Relaxed crystal structures

LaBN2 (R-3c), relaxed in r2SCAN+rVV10:
{"group": "R-3c", "cell": {"a": 12.254, "c": 7.145}, "sites": [["La", "18e", 0.454, 0, 0.25], ["B", "18e", 0.1186, 0, 0.25], ["N", "18e", 0.2394, 0, 0.25], ["N", "18e", 0.879, 0, 0.25]]}

CaThB2N4 (R32), relaxed in r2SCAN+rVV10:
{"group": "R32", "cell": {"a": 12.003, "c": 6.816}, "sites": [["Ca", "9d", 0.45, 0, 0], ["Th", "9e", 0.5423, 0, 0.5], ["B", "9d", 0.1203, 0, 0], ["B", "9e", 0.8799, 0, 0.5], ["N", "9d", 0.2406, 0, 0], ["N", "9e", 0.7548, 0, 0.5], ["N", "9d", 0.8773, 0, 0], ["N", "9e", 0.1244, 0, 0.5]]}

LuBN2 (R-3c), relaxed in r2SCAN+rVV10:
{"group": "R-3c", "cell": {"a": 11.611, "c": 6.39}, "sites": [["Lu", "18e", 0.4528, 0, 0.25], ["B", "18e", 0.123, 0, 0.25], ["N", "18e", 0.2478, 0, 0.25], ["N", "18e", 0.8724, 0, 0.25]]}

LaYB2N4 (R32), relaxed in r2SCAN+rVV10:
{"group": "R32", "cell": {"a": 12.035, "c": 6.886}, "sites": [["La", "9d", 0.4542, 0, 0], ["Y", "9e", 0.5474, 0, 0.5], ["B", "9d", 0.1202, 0, 0], ["B", "9e", 0.8799, 0, 0.5], ["N", "9d", 0.2409, 0, 0], ["N", "9e", 0.7562, 0, 0.5], ["N", "9d", 0.8751, 0, 0], ["N", "9e", 0.1216, 0, 0.5]]}

BN (P-6m2), relaxed in r2SCAN+rVV10:
{"group": "P-6m2", "cell": {"a": 2.5, "c": 6.507}, "sites": [["B", "1a", 0, 0, 0], ["N", "1c", "1/3", "2/3", 0], ["B", "1d", "1/3", "2/3", 0.5], ["N", "1f", "2/3", "1/3", 0.5]]}
